Relaxed crystal structures

HfTiC (C2/m), relaxed in r2SCAN:
{"group": "C2/m", "cell": {"a": 10.294, "b": 3.173, "c": 5.544, "beta": 97.59}, "sites": [["Hf", "4i", 0.1225, 0, 0.3622], ["Ti", "4i", 0.3903, 0, 0.1382], ["C", "2a", 0, 0, 0], ["C", "2d", 0, 0.5, 0.5]]}

HfTi3 (P63/mmc), relaxed in PBEsol:
{"group": "P6_3/mmc", "cell": {"a": 5.956, "c": 4.68}, "sites": [["Hf", "2c", "1/3", "2/3", 0.25], ["Ti", "6h", 0.8385, 0.677, 0.25]]}

Hf3C2 (Fddd), relaxed in r2SCAN:
{"group": "Fddd", "origin": 2, "cell": {"a": 6.529, "b": 9.309, "c": 19.644}, "sites": [["Hf", "16e", 0.3658, 0.125, 0.125], ["Hf", "32h", 0.119, 0.3659, 0.2054], ["C", "16g", 0.125, 0.125, 0.0421], ["C", "16g", 0.125, 0.125, 0.375]]}

Hf6C (P-31m), relaxed in LDA:
{"group": "P-31m", "cell": {"a": 5.481, "c": 5.094}, "sites": [["Hf", "6k", 0.328, 0, 0.2555], ["C", "1a", 0, 0, 0]]}
